Relaxed point defects in InGa5S2Se4 (Cm)

Each is one defect in a periodic cell, named by the atoms that it adds and removes. Nearby atoms may have rearranged, and its site needn't be the most stable one. Unless it was free, the lattice is the bulk crystal's, which may come from another functional.

In in place of one S atom (Ga20In5S7Se16, charge +1), relaxed in r2SCAN+rVV10:
48
Lattice="-8.2685 5.6106 -0.0348 -2.1165 3.7404 9.4956 8.2685 9.351 0.0348" pbc="T T T"
In 4.052 5.556 0.241
S 2.715 13.104 0.701
In -7.215 5.692 0.833
S -5.664 7.752 0.754
S 2.621 9.061 0.763
In 1.096 11.134 0.861
In 0.871 4.052 1.045
In 0.963 7.068 1.082
Ga -4.847 7.517 2.92
Ga 3.469 9.271 2.919
Ga 3.493 13.089 2.888
Se -3.225 5.647 3.009
Se 5.053 11.164 2.99
Se -3.246 12.981 3.034
Se -3.281 9.404 3.077
Ga -4.987 11.203 3.124
Se 0.078 11.214 3.356
Se 0.06 14.946 3.362
Se -0.1 3.704 3.504
Se -0.105 7.518 3.506
Ga -6.889 7.486 4.21
Ga 1.401 9.335 4.187
Ga 1.458 13.097 4.184
Ga 1.155 5.616 4.366
Ga -3.462 5.639 5.433
Ga 4.882 11.218 5.409
Ga -3.461 9.391 5.528
Ga -3.363 13.042 5.473
Se -2.024 14.958 6.228
Se -2.097 3.773 6.295
Se -2.139 7.507 6.387
Se -2.017 11.2 6.361
Se 1.233 13.095 6.642
Ga -5.476 5.638 6.743
Se -7.084 7.5 6.651
Se 1.278 9.373 6.704
Ga 2.869 11.269 6.708
Ga -5.427 13.057 6.71
Ga -5.519 9.385 6.782
Se -7.114 11.273 6.777
Ga -2.87 14.967 8.542
Ga 5.294 13.2 8.637
Ga -3.095 7.5 8.683
Ga -2.959 11.125 8.689
S 3.929 11.231 8.843
S -4.342 13.101 8.845
S -4.512 5.605 8.886
S -4.533 9.36 8.902

In in place of one S atom (Ga20In5S7Se16, charge +3), relaxed in r2SCAN+rVV10:
48
Lattice="-8.2685 5.6106 -0.0348 -2.1165 3.7404 9.4956 8.2685 9.351 0.0348" pbc="T T T"
In 3.817 5.761 0.176
S -5.593 7.596 0.69
S 2.728 13.072 0.737
S 2.666 9.161 0.8
In 0.751 3.575 0.943
In -7.229 5.589 0.881
In 1.05 11.208 0.93
In 0.683 7.638 1.026
Ga -4.794 7.486 2.898
Ga 3.505 13.072 2.939
Se -3.194 5.612 3.023
Se -3.133 9.333 3.04
Ga 3.547 9.284 2.969
Ga -4.676 11.207 3.062
Se 5.091 11.171 3.057
Se -3.079 13.056 3.075
Se 0.084 11.207 3.449
Se 0.069 14.943 3.405
Se -0.018 3.708 3.454
Se -0.038 7.508 3.534
Ga 1.351 5.597 4.127
Ga -6.836 7.462 4.202
Ga 1.453 9.357 4.22
Ga 1.468 13.106 4.244
Ga -3.461 5.613 5.441
Ga -3.412 9.342 5.482
Ga 4.887 11.199 5.476
Ga -3.336 13.114 5.508
Se -2.001 14.973 6.345
Se -2.12 3.756 6.359
Se -2.082 7.484 6.361
Se -2.064 11.212 6.416
Se 1.227 5.64 6.58
Se -7.085 7.505 6.633
Ga -5.485 5.64 6.746
Ga -5.504 9.348 6.681
Ga 2.836 11.269 6.721
Ga -5.442 13.087 6.668
Se 1.225 13.103 6.695
Se 1.228 9.366 6.804
Ga -3.174 7.536 8.54
Ga -3.177 11.134 8.585
Ga -2.953 14.935 8.618
Ga 5.249 13.186 8.699
S -4.517 5.642 8.909
S -4.611 9.348 8.875
S 3.794 11.149 8.916
S -4.506 13.121 8.87

In in place of one S atom (Ga20In5S7Se16, charge -1), relaxed in r2SCAN+rVV10:
48
Lattice="-8.2685 5.6106 -0.0348 -2.1165 3.7404 9.4956 8.2685 9.351 0.0348" pbc="T T T"
In 3.509 5.087 0.127
S 2.677 9.158 0.732
S 2.675 13.086 0.726
In 0.908 3.955 0.807
S -5.662 7.523 0.765
In -7.315 5.63 0.871
In 1.063 11.113 0.864
In 1.077 7.036 1.136
Ga 3.491 5.854 2.761
Ga -4.807 7.514 2.921
Ga 3.536 9.309 2.891
Ga 3.474 13.112 2.909
Se -3.201 5.627 3.041
Se 5.079 11.243 3.043
Se -3.249 9.396 3.084
Se -3.024 13.164 3.12
Se 0.104 3.814 3.447
Se 0.07 11.215 3.357
Se 0.042 14.997 3.433
Se -0.035 7.511 3.552
Ga 1.45 9.34 4.135
Ga -6.844 7.541 4.198
Ga 1.418 13.106 4.178
Ga 1.534 5.695 4.269
Ga -3.466 5.643 5.46
Ga -3.479 9.395 5.493
Ga 4.886 11.245 5.468
Ga -3.325 13.075 5.499
Se -2.1 3.788 6.356
Se -2.192 7.492 6.428
Se -2.029 11.19 6.377
Se -2.041 15.016 6.368
Se -7.071 7.534 6.646
Se 1.294 9.381 6.62
Se 1.178 13.081 6.618
Ga -5.53 5.616 6.705
Se -7.06 11.303 6.725
Ga 2.841 11.268 6.726
Ga -5.393 13.075 6.721
Ga -5.49 9.421 6.81
Ga -3 14.985 8.645
Ga -3.228 7.394 8.746
Ga 5.173 13.123 8.675
Ga -2.915 11.169 8.768
S -4.671 5.498 8.867
S -4.535 9.378 8.931
S 3.784 11.207 8.897
S -4.412 13.11 8.894

In in place of one S atom (Ga20In5S7Se16, charge -3), loosely relaxed in r2SCAN+rVV10:
48
Lattice="-8.2685 5.6106 -0.0348 -2.1165 3.7404 9.4956 8.2685 9.351 0.0348" pbc="T T T"
In 5.361 11.232 0.262
In 0.994 3.8 0.672
In -7.266 5.436 0.697
S 2.849 5.662 0.741
S -5.59 7.443 0.66
In 1.042 7.421 0.844
S 2.734 9.309 0.769
S 2.917 12.965 0.774
In 1.074 11.244 0.869
Ga -4.792 7.424 2.824
Ga -4.733 11.203 2.89
Se -3.155 5.586 3.037
Se -3.172 9.314 3.023
Ga 3.535 9.322 2.967
Ga 3.55 13.067 2.998
Se -3.121 13.075 3.092
Se 0.098 3.731 3.325
Se 5.12 11.168 3.277
Se 0.095 7.462 3.366
Se 0.121 11.198 3.382
Se 0.102 14.941 3.42
Ga 1.453 5.572 4.163
Ga -6.805 7.475 4.158
Ga 1.467 9.336 4.206
Ga 1.482 13.12 4.259
Ga -3.574 5.58 5.529
Ga -3.434 9.304 5.454
Ga -3.384 13.118 5.503
Ga 4.831 11.277 5.683
Se -2.115 7.485 6.311
Se -2.073 11.211 6.318
Se -2.046 3.771 6.353
Se -2.06 14.975 6.43
Se 1.22 5.664 6.609
Se -7.071 7.566 6.564
Se 1.223 9.349 6.648
Se 1.154 13.066 6.648
Ga -5.472 9.381 6.735
Ga -5.446 13.108 6.742
Ga 2.789 11.26 6.933
Ga -5.46 5.627 7.125
Ga -3.311 7.351 8.642
Ga -3.034 11.222 8.614
Ga 5.012 13.257 8.725
Ga -3.043 14.944 8.697
S -4.517 9.487 8.856
S -4.479 13.075 8.886
S 3.77 11.079 9.049

In in place of one S atom (Ga20In5S7Se16, charge +2, atomic moments summing to 0.6 μB), relaxed in r2SCAN+rVV10:
48
Lattice="-8.2685 5.6106 -0.0348 -2.1165 3.7404 9.4956 8.2685 9.351 0.0348" pbc="T T T"
In 3.948 5.674 0.237
S -5.645 7.719 0.716
S 2.709 13.082 0.715
In -7.216 5.659 0.849
S 2.621 9.076 0.792
In 1.07 11.147 0.912
In 0.824 3.928 0.975
In 0.857 7.203 1.026
Ga -4.818 7.515 2.896
Ga 3.501 9.269 2.946
Ga 3.489 13.077 2.905
Se -3.22 5.629 3
Se 5.062 11.163 3.02
Se -3.168 9.354 3.068
Ga -4.775 11.198 3.134
Se -3.14 13.033 3.073
Se 0.076 11.202 3.42
Se 0.065 14.947 3.376
Se -0.061 3.711 3.47
Se -0.071 7.495 3.508
Ga 1.258 5.6 4.234
Ga -6.864 7.479 4.19
Ga 1.414 9.327 4.206
Ga 1.457 13.101 4.215
Ga -3.464 5.629 5.424
Ga 4.878 11.207 5.44
Ga -3.416 9.359 5.515
Ga -3.349 13.087 5.51
Se -2.112 3.766 6.309
Se -2.011 14.974 6.296
Se -2.099 7.486 6.376
Se -2.044 11.214 6.41
Se -7.084 7.507 6.628
Se -7.071 11.255 6.649
Ga -5.481 5.642 6.739
Ga -5.506 9.363 6.719
Ga 2.845 11.271 6.716
Ga -5.445 13.08 6.693
Se 1.225 13.105 6.669
Se 1.246 9.372 6.777
Ga -3.15 7.52 8.604
Ga -2.909 14.958 8.592
Ga -3.095 11.137 8.651
Ga 5.278 13.196 8.658
S -4.514 5.621 8.891
S -4.591 9.353 8.885
S 3.865 11.198 8.878
S -4.452 13.136 8.865

In in place of one S atom (Ga20In5S7Se16, charge -2, atomic moments summing to 0.6 μB), loosely relaxed in r2SCAN+rVV10:
48
Lattice="-8.2685 5.6106 -0.0348 -2.1165 3.7404 9.4956 8.2685 9.351 0.0348" pbc="T T T"
In -2.786 1.995 -0.009
S -5.578 7.424 0.701
S 2.755 9.31 0.745
In 1.084 3.796 0.784
In -7.232 5.411 0.765
S 2.864 5.65 0.753
In 1.098 11.248 0.839
S 2.978 12.95 0.753
In 1.066 7.43 0.851
Ga -4.797 7.427 2.878
Ga 3.532 9.314 2.941
Ga -4.719 11.204 2.907
Ga 3.536 13.053 2.991
Se -3.188 5.583 3.144
Se -3.173 9.3 3.052
Se -3.113 13.077 3.068
Se 5.133 11.171 3.16
Se 0.093 11.178 3.333
Se 0.077 3.75 3.353
Se 0.087 7.452 3.366
Se 0.098 14.946 3.429
Ga 1.463 5.582 4.182
Ga -6.832 7.494 4.18
Ga 1.456 9.327 4.183
Ga 1.445 13.078 4.212
Ga -3.442 9.3 5.48
Ga -3.383 13.103 5.477
Ga -3.638 5.603 5.617
Ga 4.864 11.239 5.608
Se -2.069 11.205 6.304
Se -2.154 3.777 6.432
Se -2.164 7.462 6.399
Se -2.036 14.962 6.382
Se -7.15 7.597 6.587
Se 1.216 9.328 6.628
Se -7.039 11.273 6.594
Se 1.116 13 6.608
Ga -5.434 13.106 6.743
Ga -5.478 9.378 6.77
Ga 2.791 11.212 6.839
Ga -5.663 5.598 7.009
Ga -2.998 11.27 8.607
Ga -3.016 14.958 8.655
Ga -3.177 7.56 8.784
Ga 5.018 13.125 8.828
S -4.497 9.561 8.891
S -4.448 13.104 8.88
S 3.736 11.054 8.974

Ga in place of one In atom (Ga21In3S8Se16, charge -2), loosely relaxed in r2SCAN+rVV10:
48
Lattice="-8.2685 5.6106 -0.0348 -2.1165 3.7404 9.4956 8.2685 9.351 0.0348" pbc="T T T"
S -5.123 4.014 0.598
S -5.707 7.362 0.723
S 2.612 5.664 0.762
S 2.499 9.596 0.816
In 0.984 3.702 0.907
Ga -7.111 5.292 0.881
In 0.933 7.637 0.92
In 0.796 11.772 1.048
Ga 3.557 13.092 2.838
Ga -4.79 7.429 2.861
Ga 3.427 9.412 2.91
Ga -4.829 11.211 2.887
Se -3.218 9.336 3.044
Se -3.264 13.087 3.016
Se -3.122 5.621 3.126
Se 5.126 11.196 3.057
Se 0.172 14.906 3.252
Se 0.043 3.695 3.422
Se 0.06 7.492 3.478
Se -0.033 11.19 3.662
Ga 1.404 5.581 4.222
Ga -6.822 7.427 4.161
Ga 1.491 13.027 4.173
Ga 1.439 9.387 4.3
Ga -3.479 13.083 5.445
Ga -3.354 5.578 5.533
Ga -3.453 9.338 5.48
Ga 4.885 11.192 5.486
Se -2.085 14.906 6.268
Se -2.005 3.694 6.366
Se -2.08 7.507 6.406
Se -2.135 11.215 6.381
Se -7.027 7.42 6.617
Se -7.112 11.176 6.615
Se 1.293 13.094 6.652
Ga -5.391 5.578 6.809
Ga -5.496 9.325 6.768
Se 1.272 9.365 6.751
Ga 2.897 11.23 6.844
Ga -5.508 13.037 6.757
Ga -3.087 7.469 8.692
Ga -3.127 11.201 8.667
Ga -3.014 14.744 8.687
Ga 5.432 13.014 8.801
S -4.417 5.552 8.929
S -4.535 9.324 8.906
S 3.891 11.209 8.936
S -4.681 12.932 8.893

Ga in place of one Se atom (Ga21In4S8Se15, charge +1), loosely relaxed in r2SCAN+rVV10:
48
Lattice="-8.2685 5.6106 -0.0348 -2.1165 3.7404 9.4956 8.2685 9.351 0.0348" pbc="T T T"
S 2.774 13.035 0.596
S 2.71 5.547 0.723
S 2.728 9.317 0.688
S -5.634 7.303 0.753
In 1.044 11.202 0.819
In 1.038 3.648 0.888
In 1.021 7.446 0.868
In -7.317 5.369 1.296
Ga -4.597 7.358 2.786
Ga 3.594 13.039 2.785
Ga 3.5 9.303 2.89
Ga -4.748 11.16 2.855
Se -3.023 5.518 3.045
Se -3.124 9.311 3.019
Se -3.163 13.053 3.027
Se 5.201 11.117 3.112
Se 0.089 11.285 3.338
Se 0.095 7.488 3.398
Se 0.188 3.652 3.454
Ga 1.46 13.284 3.901
Ga -0.695 15.669 4.112
Ga 1.511 5.67 4.243
Ga 1.456 9.419 4.183
Ga -6.448 7.67 4.331
Ga -3.402 9.325 5.447
Ga -3.494 13.056 5.439
Ga -3.314 5.559 5.497
Ga 4.81 11.278 5.547
Se -2.108 11.234 6.334
Se -2.047 7.49 6.37
Se 1.193 13.22 6.429
Se -2.175 14.944 6.379
Se -2.015 3.692 6.487
Se 1.2 9.419 6.625
Se -7.059 11.241 6.638
Ga -5.375 5.585 6.744
Se -6.98 7.465 6.684
Ga 2.73 11.319 6.726
Ga 2.766 7.527 6.787
Ga -5.438 9.401 6.767
Ga -3.048 11.235 8.639
Ga -3.03 7.457 8.663
Ga -3.142 14.979 8.726
S -4.461 5.584 8.915
S -4.467 9.341 8.884
S 3.695 11.254 8.901
Ga 5.253 13.045 8.864
S -4.543 13.073 8.891

Ga in place of one Se atom (Ga21In4S8Se15, charge +3), relaxed in r2SCAN+rVV10:
48
Lattice="-8.2685 5.6106 -0.0348 -2.1165 3.7404 9.4956 8.2685 9.351 0.0348" pbc="T T T"
S 2.721 5.584 0.723
S -5.519 7.468 0.737
S 2.777 9.33 0.77
In 1.107 11.233 0.754
S 2.776 13.094 0.765
In 1.024 3.696 0.936
In -7.23 5.594 0.902
In 1.121 7.471 0.981
Ga -4.779 7.369 2.921
Ga 3.567 9.41 2.943
Ga -4.8 11.173 2.88
Ga 3.583 13.062 2.938
Se -3.138 9.338 3.023
Se -3.109 13.005 3.029
Se -3.099 5.59 3.071
Se 5.192 11.194 3.104
Se 0.058 3.718 3.44
Se 0.1 7.492 3.453
Se 0.249 11.206 3.465
Se 0.113 14.938 3.468
Ga 1.431 5.574 4.237
Ga -6.825 7.491 4.238
Ga 1.547 9.263 4.319
Ga 1.58 13.178 4.3
Ga -1.853 11.211 4.868
Ga -3.648 9.121 5.401
Ga -3.732 13.359 5.361
Ga -3.388 5.575 5.49
Ga 4.879 11.262 5.52
Se -2.118 14.867 6.348
Se -2.02 3.738 6.402
Se -2.089 7.56 6.38
Se 1.123 5.617 6.695
Se -7.042 7.477 6.681
Se 1.226 9.395 6.728
Se 1.25 13.1 6.715
Ga -5.42 5.62 6.805
Ga 2.853 11.248 6.835
Ga -5.568 9.401 6.865
Ga -5.594 13.043 6.882
Ga -3.06 14.962 8.643
Ga -3.029 7.455 8.697
Ga 5.256 13.091 8.726
S -4.466 5.598 8.933
S -4.552 9.314 8.961
S 3.813 11.206 8.969
S -4.551 13.113 8.962
Ga -3.267 11.206 9.176

Ga in place of one Se atom (Ga21In4S8Se15, charge -3), loosely relaxed in r2SCAN+rVV10:
48
Lattice="-8.2685 5.6106 -0.0348 -2.1165 3.7404 9.4956 8.2685 9.351 0.0348" pbc="T T T"
S 2.718 9.336 0.72
S 2.809 13.067 0.727
In 1.139 3.674 0.827
In -7.132 5.616 0.795
S 2.724 5.618 0.781
S -5.397 7.434 0.788
In 1.048 11.229 0.849
In 0.993 7.45 0.861
Ga 3.477 9.295 2.931
Ga 3.575 13.064 2.927
Se -3.075 5.561 3.049
Ga -4.687 7.462 2.993
Se 5.12 11.15 3.038
Se -3.242 9.393 3.108
Ga -5 11.204 3.061
Se -3.258 13.042 3.09
Se 0.147 3.661 3.318
Se 0.051 7.517 3.339
Se 0.135 14.931 3.337
Se 0.1 11.248 3.365
Ga -6.774 7.468 4.207
Ga 1.427 9.334 4.215
Ga 1.501 13.086 4.177
Ga 1.293 5.635 4.647
Ga -3.303 5.594 5.464
Ga 4.887 11.171 5.466
Ga -3.72 13.065 5.55
Ga -3.709 9.326 5.566
Se -1.985 3.666 6.293
Se -2.058 7.52 6.301
Se -2.211 11.225 6.314
Se -2.114 14.893 6.316
Se -7.026 7.366 6.618
Se 1.192 9.459 6.63
Se 1.311 13.107 6.626
Ga -5.367 5.621 6.702
Ga 2.845 11.197 6.72
Ga -5.8 9.668 6.903
Ga -5.813 12.797 6.879
Ga 0.499 5.637 7.118
Ga -2.92 7.477 8.603
Ga -3.043 11.208 8.608
Ga 5.338 13.065 8.617
Ga -3.01 14.935 8.605
S -4.356 5.576 8.842
S -4.382 9.277 8.922
S 3.86 11.231 8.87
S -4.421 13.11 8.917

Ga in place of one Se atom (Ga21In4S8Se15, charge -2, atomic moments summing to 0.5 μB), loosely relaxed in r2SCAN+rVV10:
48
Lattice="-8.2685 5.6106 -0.0348 -2.1165 3.7404 9.4956 8.2685 9.351 0.0348" pbc="T T T"
S -5.45 7.431 0.711
S 2.73 9.34 0.747
S 2.774 13.063 0.74
In 1.11 3.68 0.817
In -7.175 5.599 0.831
S 2.733 5.595 0.756
In 1.02 7.453 0.858
In 1.038 11.214 0.893
Ga -4.741 7.446 2.927
Ga 3.545 13.064 2.937
Se -3.117 5.568 3.041
Ga 3.458 9.303 2.962
Ga -4.966 11.171 3.004
Se -3.251 9.357 3.093
Se 5.097 11.154 3.082
Se -3.29 13.023 3.132
Se 0.062 3.642 3.277
Se 0.023 7.52 3.315
Se 0.075 11.236 3.402
Se 0.093 14.919 3.365
Ga -6.815 7.467 4.175
Ga 1.405 9.327 4.238
Ga 1.478 13.085 4.202
Ga 1.246 5.573 4.413
Ga -3.324 5.604 5.458
Ga -3.615 9.289 5.542
Ga 4.878 11.188 5.507
Ga -3.663 13.076 5.576
Se -2.002 3.703 6.328
Se -2.012 7.489 6.31
Se -2.208 11.219 6.334
Se -2.109 14.915 6.356
Se -7.04 7.387 6.597
Ga -5.384 5.642 6.703
Se 1.189 9.493 6.665
Se 1.298 13.13 6.651
Ga 0.907 5.657 6.824
Ga 2.836 11.241 6.769
Ga -5.669 9.527 6.873
Ga -5.708 12.99 6.956
Ga -2.938 7.462 8.595
Ga -3.049 11.196 8.637
Ga -3.016 14.95 8.647
Ga 5.299 13.076 8.656
S -4.394 5.591 8.851
S -4.376 9.264 8.946
S 3.832 11.236 8.916
S -4.424 13.116 8.985

Ga in place of one S atom (Ga21In4S7Se16, charge +1), relaxed in r2SCAN+rVV10:
48
Lattice="-8.2685 5.6106 -0.0348 -2.1165 3.7404 9.4956 8.2685 9.351 0.0348" pbc="T T T"
Ga 4.123 5.575 0.098
S 2.683 13.092 0.737
S -5.659 7.705 0.754
S 2.627 9.103 0.783
In -7.244 5.677 0.87
In 1.057 11.133 0.906
In 0.923 4.035 1.023
In 1.021 7.077 1.068
Ga -4.843 7.504 2.925
Ga 3.466 9.279 2.946
Ga 3.475 13.08 2.922
Se -3.23 5.628 3.026
Ga -4.984 11.195 3.039
Se 5.046 11.166 3.037
Se -3.257 12.984 3.046
Se -3.282 9.4 3.057
Se 0.06 11.209 3.408
Se 0.045 14.943 3.401
Se -0.081 3.706 3.485
Se -0.08 7.506 3.495
Ga -6.886 7.487 4.218
Ga 1.397 9.329 4.215
Ga 1.444 13.097 4.224
Ga 1.194 5.605 4.347
Ga -3.467 5.638 5.45
Ga -3.47 9.396 5.511
Ga 4.856 11.213 5.455
Ga -3.391 13.047 5.486
Se -2.118 3.764 6.332
Se -2.054 14.957 6.276
Se -2.14 7.515 6.376
Se -2.048 11.211 6.383
Se -7.087 7.506 6.662
Ga 2.833 11.273 6.744
Ga -5.449 13.057 6.735
Se 1.218 13.112 6.68
Ga -5.478 5.648 6.766
Ga -5.517 9.384 6.783
Se 1.246 9.37 6.758
Se -7.121 11.264 6.76
Ga -2.914 14.962 8.59
Ga -3.079 7.511 8.678
Ga -2.977 11.125 8.717
Ga 5.262 13.186 8.674
S -4.509 5.622 8.91
S -4.539 9.353 8.912
S 3.863 11.21 8.895
S -4.405 13.115 8.889

Ga in place of one S atom (Ga21In4S7Se16, charge +3), relaxed in r2SCAN+rVV10:
48
Lattice="-8.2685 5.6106 -0.0348 -2.1165 3.7404 9.4956 8.2685 9.351 0.0348" pbc="T T T"
Ga 4.087 5.705 0.106
S -5.621 7.596 0.687
S 2.64 9.163 0.841
S 2.717 13.062 0.756
In 0.7 3.542 0.943
In -7.236 5.574 0.906
In 1.037 11.209 0.979
In 0.628 7.691 1.051
Ga -4.667 11.218 2.825
Ga -4.803 7.492 2.891
Se -3.208 5.61 3.031
Se -3.135 9.331 3.022
Ga 3.527 9.281 3.003
Ga 3.491 13.071 2.961
Se 5.07 11.172 3.09
Se -3.086 13.07 3.077
Se 0.057 14.944 3.425
Se -0.042 3.705 3.454
Se 0.065 11.206 3.499
Se -0.073 7.508 3.554
Ga 1.384 5.601 4.004
Ga -6.843 7.47 4.204
Ga 1.432 9.345 4.272
Ga 1.457 13.109 4.271
Ga -3.467 5.619 5.452
Ga -3.407 9.341 5.461
Ga 4.876 11.194 5.511
Ga -3.337 13.122 5.506
Se -2.133 3.759 6.383
Se -2.081 7.482 6.367
Se -2.082 11.216 6.424
Se -1.993 14.977 6.362
Se 1.276 5.644 6.472
Se -7.091 7.512 6.637
Ga -5.49 9.338 6.656
Ga -5.438 13.116 6.663
Se 1.219 13.101 6.725
Ga -5.494 5.642 6.756
Ga 2.819 11.253 6.762
Se 1.202 9.363 6.907
Ga -3.191 7.547 8.536
Ga -3.189 11.123 8.593
Ga -2.935 14.925 8.637
Ga 5.246 13.208 8.719
S -4.534 5.65 8.926
S -4.636 9.351 8.868
S -4.522 13.133 8.88
S 3.789 11.121 8.957

Ga in place of one S atom (Ga21In4S7Se16, charge -1), relaxed in r2SCAN+rVV10:
48
Lattice="-8.2685 5.6106 -0.0348 -2.1165 3.7404 9.4956 8.2685 9.351 0.0348" pbc="T T T"
S -5.591 7.48 0.704
S 2.829 9.334 0.717
In 1.056 3.839 0.847
In -7.18 5.475 0.788
S 2.855 5.638 0.757
In 1.103 7.462 0.837
In 1.137 11.221 0.813
S 2.922 13.026 0.75
Ga -4.803 7.459 2.896
Ga 3.567 9.327 2.929
Ga -4.716 11.212 2.925
Ga 3.566 13.055 2.969
Se -3.171 9.302 3.088
Se 5.178 11.191 3.093
Se -3.097 13.068 3.056
Se -3.202 5.613 3.167
Se 0.119 11.187 3.299
Se 0.077 3.779 3.394
Se 0.112 7.476 3.353
Se 0.136 14.939 3.388
Ga 1.474 5.615 4.207
Ga -6.836 7.51 4.189
Ga 1.484 9.342 4.165
Ga 1.478 13.068 4.192
Ga -3.465 9.305 5.512
Ga 4.891 11.234 5.544
Ga -3.367 13.093 5.463
Ga -3.713 5.625 5.605
Se -2.073 11.188 6.318
Se -2.013 14.963 6.334
Se -2.21 3.801 6.437
Se -2.222 7.449 6.467
Se -7.209 7.616 6.601
Se 1.232 9.338 6.612
Se 1.107 12.988 6.59
Se 1.224 5.69 6.65
Ga -5.413 13.114 6.734
Ga -5.505 9.392 6.792
Ga 2.811 11.204 6.777
Ga -5.795 5.628 6.933
Ga -2.997 11.263 8.622
Ga -2.975 14.939 8.621
Ga -4.483 5.619 8.913
Ga -3.173 7.635 8.854
S -4.533 9.549 8.943
S 3.758 11.048 8.933
Ga 5.12 12.967 8.851
S -4.425 13.108 8.876

Ga in place of one S atom (Ga21In4S7Se16, charge -3), loosely relaxed in r2SCAN+rVV10:
48
Lattice="-8.2685 5.6106 -0.0348 -2.1165 3.7404 9.4956 8.2685 9.351 0.0348" pbc="T T T"
Ga 5.395 11.267 0.151
In 0.974 3.771 0.708
In -7.261 5.454 0.687
S 2.824 5.634 0.737
S -5.576 7.45 0.676
S 2.749 9.31 0.744
S 2.927 12.981 0.735
In 1.055 7.428 0.843
In 1.099 11.25 0.844
Ga -4.785 7.417 2.843
Ga 3.555 9.331 2.937
Ga -4.736 11.199 2.887
Se -3.174 9.31 3.036
Ga 3.579 13.058 2.952
Se -3.145 5.588 3.063
Se -3.117 13.067 3.071
Se 5.159 11.167 3.193
Se 0.092 3.731 3.361
Se 0.106 7.465 3.365
Se 0.146 11.206 3.36
Se 0.132 14.934 3.42
Ga 1.456 5.572 4.176
Ga -6.8 7.475 4.179
Ga 1.485 9.34 4.189
Ga 1.525 13.118 4.243
Ga -3.436 9.293 5.47
Ga -3.37 13.107 5.487
Ga -3.611 5.595 5.552
Ga 4.855 11.266 5.615
Se -2.066 11.201 6.313
Se -2.105 3.775 6.397
Se -2.134 7.478 6.359
Se -2.043 14.97 6.397
Se 1.226 5.67 6.621
Se -7.086 7.568 6.583
Se 1.228 9.339 6.63
Se 1.18 13.051 6.632
Ga -5.478 9.378 6.749
Ga -5.432 13.107 6.738
Ga 2.807 11.237 6.875
Ga -5.481 5.633 7.183
Ga -3.026 11.214 8.61
Ga -3.354 7.317 8.703
Ga -3.027 14.967 8.669
Ga 4.943 13.31 8.787
S -4.521 9.487 8.872
S -4.452 13.085 8.878
S 3.76 11.095 9.004

Ga in place of one S atom (Ga21In4S7Se16, charge +2, atomic moments summing to 0.6 μB), relaxed in r2SCAN+rVV10:
48
Lattice="-8.2685 5.6106 -0.0348 -2.1165 3.7404 9.4956 8.2685 9.351 0.0348" pbc="T T T"
Ga 4.161 5.644 0.146
S -5.654 7.695 0.705
S 2.685 13.079 0.743
S 2.627 9.105 0.812
In -7.238 5.653 0.881
In 0.856 3.933 0.961
In 0.912 7.202 1.031
In 1.052 11.142 0.953
Ga -4.83 7.513 2.891
Ga -4.812 11.21 2.937
Ga 3.472 13.077 2.931
Se -3.234 5.625 3.012
Ga 3.495 9.272 2.969
Se -3.194 9.361 3.042
Se 5.047 11.168 3.052
Se -3.155 13.034 3.072
Se -0.078 3.704 3.449
Se 0.047 14.942 3.405
Se -0.085 7.507 3.496
Se 0.06 11.204 3.459
Ga 1.259 5.6 4.173
Ga -6.877 7.485 4.191
Ga 1.404 9.323 4.235
Ga 1.445 13.103 4.246
Ga -3.471 5.631 5.436
Ga -3.424 9.36 5.488
Ga 4.856 11.209 5.472
Ga -3.368 13.089 5.505
Se -2.133 3.765 6.344
Se -2.024 14.977 6.308
Se -2.096 7.489 6.364
Se -2.066 11.216 6.408
Se -7.09 7.516 6.634
Se -7.052 11.255 6.601
Ga -5.497 9.359 6.707
Ga -5.45 13.094 6.71
Se 1.22 13.108 6.703
Ga -5.489 5.65 6.751
Se 1.217 9.365 6.844
Ga 2.819 11.256 6.752
Ga -3.14 7.528 8.591
Ga -2.904 14.953 8.61
Ga -3.079 11.123 8.663
Ga 5.254 13.198 8.691
S -4.517 5.64 8.909
S -4.586 9.353 8.884
S 3.832 11.169 8.921
S -4.457 13.137 8.892

Ga in place of one S atom (Ga21In4S7Se16, charge -2, atomic moments summing to 0.5 μB), loosely relaxed in r2SCAN+rVV10:
48
Lattice="-8.2685 5.6106 -0.0348 -2.1165 3.7404 9.4956 8.2685 9.351 0.0348" pbc="T T T"
In -7.213 5.468 0.736
S 2.841 5.626 0.741
S -5.573 7.471 0.701
S 2.796 9.31 0.696
S 2.951 13.023 0.72
In 1.021 3.802 0.797
In 1.085 7.441 0.841
In 1.15 11.247 0.805
Ga -4.797 7.438 2.884
Ga 3.582 9.338 2.89
Ga -4.719 11.206 2.899
Ga 3.581 13.058 2.942
Se -3.097 13.066 3.035
Se -3.173 9.302 3.071
Se 5.195 11.188 3.062
Se -3.18 5.606 3.16
Se 0.138 11.191 3.3
Se 0.082 3.764 3.395
Se 0.112 7.476 3.357
Se 0.141 14.94 3.403
Ga 1.507 9.344 4.145
Ga 1.473 5.603 4.189
Ga -6.821 7.498 4.197
Ga 1.502 13.082 4.193
Ga -3.354 13.103 5.448
Ga -3.454 9.302 5.501
Ga 4.891 11.258 5.528
Ga -3.674 5.615 5.632
Se -2.067 11.196 6.308
Se -2.016 14.971 6.333
Se -2.173 3.793 6.441
Se -2.197 7.468 6.453
Se 1.237 5.692 6.635
Se -7.163 7.599 6.605
Se 1.244 9.334 6.588
Se 1.144 13.004 6.586
Ga -5.402 13.116 6.72
Ga -5.496 9.386 6.781
Ga 2.821 11.213 6.786
Ga -5.675 5.621 7.081
Ga -3 11.248 8.612
Ga -2.971 14.967 8.619
Ga -3.266 7.506 8.821
Ga 5.014 13.126 8.837
S -4.527 9.54 8.915
S 3.763 11.061 8.931
S -4.415 13.115 8.859
Ga -4.776 5.652 9.325
